Relaxed structures: amorphous Si19Ge14Se67

A learned potential made each cell by melting and quenching, and DFT then relaxed it at 0 K.

A cell of the glass, with its volume free (14 Ge, 67 Se and 19 Si atoms), relaxed in r2SCAN+rVV10:
100
Lattice="14.3087 0 0 0 14.3087 0 0 0 14.3087" pbc="T T T"
Si 0.978 2.492 0.338
Se 11.247 3.388 0.261
Se 11.61 10.135 0.311
Se 4.357 10.292 0.294
Se 3.238 2.229 0.448
Se 4.268 6.42 0.76
Ge 2.95 8.402 0.761
Si 10.706 8.166 1.104
Se 0.752 4.638 1.155
Si 6.519 9.955 1.159
Si 13.151 13.848 1.239
Se 8.384 1.746 1.425
Se 7.087 7.789 1.718
Se 0.024 11.976 1.849
Se 12.411 6.848 1.913
Se 14.149 1.393 2.048
Si 9.92 3.283 2.154
Si 12.263 11.118 2.234
Se 11.034 13.247 2.172
Se 1.386 8.653 2.571
Se 9.107 8.651 2.661
Se 5.256 1.035 2.922
Se 6.917 11.403 2.907
Se 9.05 5.078 3.026
Si 7.378 1.643 3.481
Se 3.215 12.015 3.492
Se 11.234 2.331 3.849
Se 12.021 9.847 4.07
Si 2.5 9.929 4.08
Si 10.48 0.257 4.159
Se 3.666 4.56 4.22
Si 5.144 11.054 4.262
Se 4.48 8.88 4.507
Ge 4.269 2.26 4.721
Se 7.457 3.545 4.736
Se 8.329 14.179 4.651
Se 2.139 1.157 4.833
Se 13.574 13.362 5.168
Se 14.251 4.41 5.322
Ge 13.488 11.033 5.618
Se 8.084 8.777 5.732
Se 1.273 10.021 6.016
Se 11.412 13.734 6.033
Ge 2.204 4.651 6.064
Se 5.706 12.012 6.268
Se 5.936 2.238 6.355
Se 12.836 7.391 6.813
Se 2.41 6.806 7.033
Si 1.762 1.38 7.07
Se 11.071 4.099 7.249
Ge 6.831 10.149 7.197
Ge 13.393 3.701 7.423
Se 8.677 7.332 7.515
Se 12.325 11.012 7.697
Se 2.631 13.693 7.692
Se 13.893 1.421 7.762
Se 2.842 3.211 7.862
Si 0.377 6.833 8.078
Se 8.704 1.803 8.151
Se 5.041 8.978 8.257
Si 12.732 8.932 8.478
Se 8.524 10.991 8.647
Si 10.189 3.21 9.176
Se 5.743 5.127 9.231
Si 9.16 8.876 9.172
Se 6.055 13.937 9.204
Se 14.262 4.941 9.254
Se 0.429 8.594 9.533
Ge 5.856 7.458 9.862
Si 7.88 0.681 9.955
Ge 2.395 13.65 10.033
Se 9.313 5.137 10.216
Se 11.202 8.682 10.18
Se 0.036 13.41 10.424
Se 11.574 2.258 10.629
Se 3.505 11.708 10.713
Si 7.227 4.456 10.845
Se 3.212 1.376 10.926
Se 7.865 8.197 10.995
Se 9.216 13.617 11.113
Ge 5.756 12.528 11.197
Se 4.124 7.914 11.443
Se 7.321 2.258 11.603
Se 2.683 4.707 12.025
Ge 6.227 10.152 12.211
Se 13.184 5.7 12.322
Ge 9.928 1.374 12.366
Si 0.126 14.238 12.511
Se 0.063 2.233 12.59
Si 4.385 6.068 12.767
Se 6.558 5.316 12.894
Ge 3.503 0.52 13.125
Ge 1.004 5.759 13.365
Se 1.26 8.13 13.424
Se 12.401 13.637 13.405
Se 5.572 13.783 13.351
Se 9.947 7.018 13.626
Se 1.783 13.252 13.708
Se 7.904 10.808 13.889
Ge 11.804 5.655 14.275

A cell of the glass, with its volume free (14 Ge, 67 Se and 19 Si atoms), relaxed in r2SCAN+rVV10:
100
Lattice="14.7657 0 0 0 14.7657 0 0 0 14.7657" pbc="T T T"
Si 2.169 2.405 0.237
Se 3.457 8.253 0.158
Se 5.69 11.141 0.265
Se 8.166 13.729 0.263
Si 7.923 11.479 0.64
Se 4.288 14.667 0.621
Si 5.568 8.918 0.738
Se 10.754 3.812 0.827
Se 7.255 2.331 0.924
Ge 14.435 4.941 1.103
Si 2.13 9.856 1.154
Se 13.504 0.795 1.605
Se 14.726 9.248 1.59
Se 1.675 6.015 1.779
Se 9.446 7.596 2.019
Se 12.275 12.245 2.245
Se 4.751 5.041 2.402
Se 1.879 2.269 2.49
Se 8.484 11.306 2.848
Ge 6.405 3.414 2.873
Se 5.912 8.486 2.966
Si 12.25 14.393 3.065
Si 8.116 9.068 3.155
Se 2.869 10.465 3.207
Se 13.531 4.572 3.294
Se 10.081 0.311 3.525
Si 3.46 3.537 3.52
Se 8.472 4.33 3.62
Ge 0.718 9.589 3.815
Ge 0.803 5.675 3.94
Se 11.96 8.94 3.938
Si 12.432 11.154 4.228
Se 5.042 2.069 4.276
Se 13.263 0.081 5.089
Se 14.537 11.349 5.122
Se 0.641 7.689 5.248
Se 2.329 4.41 5.3
Se 8.49 8.656 5.39
Ge 11.109 0.975 5.554
Si 10.6 9.499 5.683
Se 10.781 11.761 5.688
Ge 8.789 3.712 5.868
Se 11.12 3.285 6.057
Se 7.379 1.89 6.397
Se 8.515 5.55 7.333
Se 10.551 14.625 7.574
Se 11.34 8.63 7.682
Se 2.639 1.382 8.006
Se 14.376 4.035 8.002
Ge 8.581 0.975 8.19
Se 1.569 12.571 8.207
Se 2.097 6.932 8.495
Se 12.679 12.496 8.734
Se 6.947 14.137 8.843
Se 9.002 11.057 8.941
Se 5.51 8.015 9.044
Se 0.132 9.503 9.031
Se 5.377 4.09 9.12
Ge 11.316 10.534 9.131
Ge 0.952 2.528 9.234
Ge 7.759 4.312 9.212
Ge 3.953 11.983 9.425
Si 14.622 11.676 9.549
Si 1.963 14.527 9.46
Ge 0.533 5.529 9.613
Se 9.097 2.508 9.909
Ge 3.451 7.925 10.177
Si 8.223 12.81 10.201
Se 0.029 0.61 10.315
Si 5.68 6.044 10.271
Se 13.298 6.495 10.468
Se 1.786 3.977 10.897
Si 13.818 8.659 10.856
Se 3.55 13.865 10.919
Se 7.807 5.856 11.019
Se 3.368 10.17 11.228
Se 11.842 9.699 11.308
Se 9.634 13.988 11.536
Se 0.065 12.258 11.737
Se 6.711 12.088 11.778
Se 4.052 6.409 11.872
Se 11.258 4.089 12.028
Se 6.492 1.117 12.428
Si 1.438 10.609 12.505
Se 0.412 8.59 12.726
Si 7.67 13.945 12.799
Se 12.408 1.348 12.973
Se 10.132 7.052 13.168
Ge 10.203 2.321 13.538
Se 4.022 3.345 13.996
Si 11.335 5.222 13.992
Se 6.765 7.572 14.113
Se 9.379 10.345 14.084
Se 0.284 3.378 14.169
Se 2.208 0.237 14.291
Si 5.472 1.626 14.44
Se 2.05 11.624 14.441
Se 12.925 14.333 14.4
Se 13.132 6.489 14.637
Si 8.909 8.18 14.671

A cell of the glass, with its volume free (14 Ge, 67 Se and 19 Si atoms), relaxed in r2SCAN+rVV10:
100
Lattice="14.7645 0 0 0 14.7645 0 0 0 14.7645" pbc="T T T"
Se 1.343 1.061 0.127
Se 4.842 12.262 0.101
Se 10.268 2.408 0.687
Si 2.435 3.023 0.709
Ge 1.292 6.182 0.688
Se 12.959 9.512 0.859
Ge 10.096 4.74 1.2
Se 4.575 2.511 1.381
Si 4.947 8.769 1.417
Se 8.476 11.401 1.836
Si 4.241 10.963 1.87
Se 12.163 5.529 2.057
Se 2.01 10.804 2.069
Se 10.873 14.259 2.066
Se 3.477 7.119 2.156
Ge 0.772 0.368 2.316
Se 14.37 13.065 2.327
Se 8.219 5.112 2.616
Se 1.575 3.811 2.728
Se 6.782 8.367 2.701
Se 13.717 1.711 3.08
Se 14.577 7.987 3.111
Ge 1.957 8.723 3.243
Ge 9.924 12.514 3.304
Si 12.803 14.404 3.293
Ge 3.35 2.361 3.406
Si 7.113 10.517 3.447
Se 7.21 1.589 3.482
Se 5.271 11.832 3.714
Se 2.556 0.173 3.877
Se 11.499 10.833 3.88
Si 8.523 3.364 4.062
Se 10.713 2.798 4.156
Si 11.56 4.968 4.184
Se 8.694 13.66 5.003
Se 10.196 6.534 5.133
Se 4.305 3.408 5.276
Se 3.037 9.413 5.268
Si 6.254 2.242 5.463
Se 7.995 9.891 5.456
Se 13.329 4.913 5.605
Se 12.526 14.115 5.555
Si 12.245 11.853 5.762
Se 13.72 8.698 5.908
Se 7.775 3.764 6.189
Se 14.251 10.942 6.35
Se 5.537 6.772 6.393
Ge 8.756 11.886 6.514
Se 1.779 6.13 6.575
Se 5.688 0.368 6.686
Si 3.442 7.684 6.685
Ge 11.747 6.155 6.908
Se 10.856 11.472 7.533
Se 12.64 7.984 8.044
Se 0.78 1.69 8.072
Se 8.539 7.982 8.113
Se 10.764 4.573 8.375
Se 7.377 12.369 8.414
Si 7.137 14.632 8.365
Si 6.479 7.005 8.459
Se 3.464 10.975 8.493
Se 9.037 1.153 8.644
Si 1.522 6.002 8.849
Si 3.411 8.713 8.802
Se 14.312 5.005 9.347
Ge 9.296 6.119 9.369
Se 12.378 0.283 9.628
Se 7.148 5.126 9.617
Si 1.027 3.289 9.701
Se 2.987 4.45 9.73
Se 1.484 8.056 9.824
Ge 14.757 0.508 9.957
Se 5.126 7.899 10.055
Se 0.906 13.118 10.07
Se 6.096 0.281 10.391
Se 3.14 13.895 10.479
Si 3.814 11.701 10.632
Ge 8.181 1.233 10.856
Se 10.416 7.372 11.043
Se 10.704 11.874 11.038
Si 11.674 13.886 11.438
Se 5.909 11.449 11.512
Se 0.626 2.084 11.609
Se 11.706 3.566 11.841
Se 13.688 9.857 11.81
Se 7.894 3.133 12.231
Se 2.584 10.636 12.217
Se 9.787 0.187 12.486
Ge 11.248 5.805 12.606
Si 12.2 11.313 12.696
Ge 10.023 2.575 13.13
Se 13.107 13.437 13.113
Si 4.632 10.674 13.249
Se 13.458 6.188 13.289
Ge 14.007 8.479 13.74
Se 2.377 4.555 13.851
Se 1.528 8.089 13.894
Se 5.314 8.582 13.924
Se 9.401 5.983 14.092
Se 11.068 10.344 14.376

A cell of the glass, with its volume free (14 Ge, 67 Se and 19 Si atoms), relaxed in r2SCAN+rVV10:
100
Lattice="14.5748 0 0 0 14.5748 0 0 0 14.5748" pbc="T T T"
Se 7.692 2.315 0.224
Se 11.866 9.094 0.282
Se 11.014 1.545 0.429
Se 10.93 5.538 0.372
Se 8.348 8.239 0.847
Se 2.435 14.463 0.777
Si 6.478 4.114 0.949
Se 2.129 8.338 0.871
Se 11.814 12.853 0.886
Ge 4.632 13.906 0.954
Se 4.948 11.51 1.183
Se 0.222 5.088 1.258
Si 10.473 7.601 1.31
Se 4.304 3.638 1.385
Se 14.343 1.739 1.532
Si 12.429 10.824 1.681
Se 0.088 11.071 2.193
Se 5.126 7.864 2.284
Si 12.246 1.717 2.365
Si 7.274 7.211 2.634
Se 6.847 11.617 2.568
Se 5.939 0.342 2.703
Se 7.7 4.977 2.735
Si 0.849 8.957 2.672
Se 13.711 7.497 3.213
Ge 4.432 2.085 3.251
Se 11.65 3.556 3.594
Se 11.167 10.849 3.565
Se 10.402 7.127 3.75
Se 12.008 0.098 3.963
Se 2.186 1.82 3.986
Se 2.504 5.379 3.996
Si 3.768 7.279 4.108
Se 3.417 12.778 4.336
Ge 12.113 8.849 4.361
Se 2.412 9.168 4.352
Se 8.338 8.18 4.464
Ge 5.629 12.053 4.562
Si 11.074 1.878 5.028
Se 5.644 2.989 5.085
Se 8.814 1.655 5.242
Ge 4.064 4.633 5.636
Se 5.749 9.878 5.647
Se 5.061 6.78 5.942
Se 6.875 13.542 5.98
Se 0.231 13.095 6.146
Ge 1.222 1.122 6.187
Se 12.491 9.428 6.593
Ge 2.77 12.322 6.689
Se 12.947 5.674 7.109
Se 11.641 2.185 7.203
Se 9.159 10.981 7.236
Si 9.351 2.095 7.411
Se 3.242 0.232 7.467
Se 1.959 7.327 7.64
Ge 6.823 10.68 7.59
Se 3.24 3.729 7.662
Si 11.974 7.579 7.847
Se 5.843 12.804 7.973
Se 8.248 3.953 8.138
Se 9.752 7.243 8.086
Se 12.062 12.44 8.441
Si 14.193 13.263 8.361
Ge 14.557 6.535 8.664
Si 9.144 9.335 8.811
Si 2.751 5.587 8.886
Se 8.828 0.676 9.117
Se 14.4 0.88 9.058
Se 6.923 9.039 9.287
Ge 1.969 14.5 9.507
Se 1.189 12.247 9.669
Se 13.121 8.087 9.754
Si 8.198 2.683 10.046
Se 4.623 6.026 10.095
Se 0.944 4.989 10.163
Se 10.307 9.735 10.74
Se 4.674 11.804 10.708
Ge 11.543 11.77 10.682
Se 6.234 2.547 11.161
Se 1.923 8.772 11.22
Se 2.94 0.795 11.431
Se 9.528 3.538 11.71
Ge 3.573 7.213 11.88
Se 10.5 13.425 12.032
Ge 3.489 10.318 12.207
Se 13.294 11.203 12.2
Ge 4.005 13.417 12.321
Si 7.536 3.449 12.827
Se 13.243 3.549 12.808
Se 13.975 0.062 12.867
Se 5.092 8.674 12.939
Se 13.971 7.048 13.02
Si 12.407 13.033 13.24
Se 2.831 5.473 13.329
Se 5.782 14.413 13.473
Se 6.601 5.388 13.617
Se 2.597 12.045 13.712
Si 13.132 1.724 14.178
Si 13.142 5.329 14.251
Si 1.161 6.575 14.389

A cell of the glass, with its volume free (14 Ge, 67 Se and 19 Si atoms), relaxed in r2SCAN+rVV10:
100
Lattice="14.727 0 0 0 14.727 0 0 0 14.727" pbc="T T T"
Se 4.995 9.882 0.168
Si 12.263 3.259 0.33
Ge 3.801 13.611 0.28
Se 12.309 10.373 0.403
Si 5.965 4.908 0.528
Se 13.494 5.167 0.597
Se 4.12 6.241 0.756
Ge 6.748 1.732 0.851
Se 10.083 3.572 0.911
Si 12.538 14.572 0.913
Se 8.824 11.139 1.014
Ge 6.456 11.56 1.035
Se 0.116 8.048 1.441
Ge 4.949 8.208 1.831
Se 13.02 1.836 1.933
Se 3.047 2.424 1.851
Se 4.621 0.691 1.986
Ge 13.998 10.289 1.993
Se 1.086 11.823 2.099
Se 6.688 3.777 2.318
Se 8.577 0.056 2.575
Se 12.281 13.263 2.766
Se 7.028 8.009 2.926
Se 10.945 7.004 3.116
Ge 13.26 7.584 3.234
Se 5.798 12.224 3.219
Se 9.334 10.908 3.285
Se 3.305 8.8 3.469
Ge 14.547 13.216 3.516
Ge 8.023 12.792 3.867
Se 1.08 0.426 3.993
Se 9.505 1.446 4.242
Se 13.315 9.748 4.205
Se 13.864 5.775 4.629
Se 3.934 7.087 4.956
Si 11.624 6.1 5.121
Ge 6.032 8.206 5.068
Se 5.792 1.306 5.367
Si 7.973 0.808 5.818
Se 10.334 4.353 5.808
Se 14.121 12.618 5.776
Se 5.768 10.332 6.099
Si 0.257 14.692 6.092
Se 8.279 13.287 6.158
Se 7.637 7.391 6.594
Se 13.626 1.706 6.754
Se 2.113 3.562 6.772
Se 11.471 7.387 7.02
Se 5.542 4.654 7.171
Si 6.084 2.435 7.334
Se 0.036 9.687 7.453
Si 6.932 9.24 7.743
Se 8.289 1.99 7.752
Si 10.571 5.444 7.834
Se 1.751 14.7 7.808
Si 0.832 2.061 7.918
Se 0.169 6.097 8.159
Si 3.781 3.809 8.335
Se 8.913 10.235 8.318
Se 12.032 11.94 8.355
Se 5.844 12.35 8.916
Se 4.699 1.834 9.053
Si 0.158 8.151 9.126
Se 8.75 5.867 9.152
Si 13.752 10.726 9.23
Se 11.807 4.129 9.254
Se 5.509 8.622 9.455
Si 7.933 11.796 9.674
Se 9.144 13.719 9.775
Si 0.985 4.955 9.986
Se 3.278 5.233 10.032
Se 0.531 2.694 10.08
Se 2.136 8.429 10.238
Si 11.228 12.917 10.244
Se 13.09 8.86 10.404
Se 0.497 11.991 10.426
Si 5.458 10.683 10.467
Ge 10.116 4.795 10.769
Se 12.39 0.041 10.855
Si 1.698 10.296 11.455
Se 14.47 5.964 11.634
Se 7.389 10.891 11.699
Se 3.762 11.257 11.889
Se 8.917 3.161 11.988
Se 11.393 11.658 12.141
Se 10.829 6.167 12.581
Se 12.892 2.635 12.945
Si 12.181 13.699 12.872
Se 3.06 0.414 13.157
Se 2.113 4.274 13.295
Ge 14.492 4.335 13.353
Se 1.08 9.981 13.604
Se 5.464 3.26 13.673
Ge 9.3 4.759 13.727
Ge 13.647 8.684 13.779
Se 14.069 13.77 14.128
Ge 3.232 2.44 14.244
Se 7.509 6.241 14.207
Se 6.181 13.349 14.267
Se 10.672 14.618 14.332

A cell of the glass, with its volume free (14 Ge, 67 Se and 19 Si atoms), relaxed in r2SCAN+rVV10:
100
Lattice="14.7024 0 0 0 14.7024 0 0 0 14.7024" pbc="T T T"
Ge 10.019 6.839 0.13
Ge 5.522 11.113 0.141
Se 3.575 5.29 0.271
Si 10.865 14.101 0.582
Se 11.014 4.795 0.849
Ge 7.232 13.628 0.825
Se 12.083 1.296 0.937
Se 0.933 8.773 1.011
Se 7.128 4.515 1.101
Si 12.779 6.245 1.071
Se 7.67 11.333 1.19
Si 1.615 4.879 1.43
Se 1.918 10.897 1.409
Se 1.175 2.672 1.75
Se 8.711 8.024 1.756
Se 4.099 10.156 1.819
Si 5.028 4.905 1.993
Se 10.332 12.943 2.418
Si 7.584 6.224 2.535
Se 7.226 0.456 2.578
Se 12.829 10.642 2.885
Ge 14.241 8.734 2.959
Se 3.42 14.473 3.078
Se 4.724 3.015 3.22
Se 13.056 6.684 3.262
Se 5.512 6.758 3.275
Se 14.388 14.26 3.295
Se 1.908 5.623 3.589
Ge 2.391 3.273 3.701
Ge 9.309 0.04 3.868
Se 12.379 2.855 4.03
Se 9.118 5.403 4.164
Se 5.568 11.746 4.299
Ge 1.542 0.017 4.547
Ge 12.375 0.325 4.614
Si 4.189 13.469 4.945
Ge 7.854 3.294 5.044
Si 13.172 10.494 5.145
Se 0.307 9.12 5.174
Se 8.826 12.549 5.435
Se 7.573 8.637 5.478
Se 1.689 2.166 5.639
Se 3.81 9.139 5.773
Se 11.144 9.794 6.018
Ge 8.034 6.383 6.134
Si 6.61 12.546 6.133
Se 2.276 13.058 6.12
Si 12.194 2.852 6.231
Se 5.665 14.594 6.353
Se 13.585 12.263 6.54
Se 6.481 4.71 6.561
Se 9.832 2.751 6.803
Si 5.829 9.191 6.854
Se 13.099 0.946 6.956
Se 9.829 13.327 7.442
Se 12.745 4.687 7.483
Ge 11.51 11.592 7.5
Se 9.607 6.761 7.822
Si 3.288 8.275 7.82
Se 6.34 11.175 7.931
Se 1.884 6.498 8.078
Ge 10.484 4.574 8.203
Se 13.527 8.437 8.264
Se 5.383 7.735 8.554
Se 3.882 3.148 8.847
Se 7.369 1.664 8.884
Se 2.248 9.892 9.048
Si 0.839 8.129 9.294
Se 11.41 11.183 9.858
Se 1.154 0.52 10.025
Si 5.63 2.429 10.135
Se 8.027 8.879 10.215
Si 12.578 9.242 10.16
Se 10.354 0.319 10.508
Si 2.876 1.926 10.5
Si 8.937 2.055 10.512
Se 10.13 4.026 10.458
Se 11.423 7.403 10.889
Se 7.296 12.688 11.185
Se 4.648 0.753 11.317
Se 6.387 4.099 11.486
Se 0.511 7.641 11.506
Se 14.203 9.778 11.689
Si 9.513 8.237 11.784
Ge 7.519 10.489 11.916
Ge 9.625 13.077 11.903
Si 0.529 1.452 12.028
Se 1.869 3.289 12.05
Se 13.021 1.868 12.181
Se 7.814 2.494 12.501
Se 8.674 6.451 12.931
Se 5.573 9.648 12.989
Se 9.595 10.075 13.142
Se 0.808 0.059 13.845
Si 13.266 0.379 13.897
Se 12.314 12.99 13.901
Se 8.953 14.612 14.04
Se 5.127 13.432 14.44
Se 12.043 8.062 14.581
Se 0.044 5.737 14.678
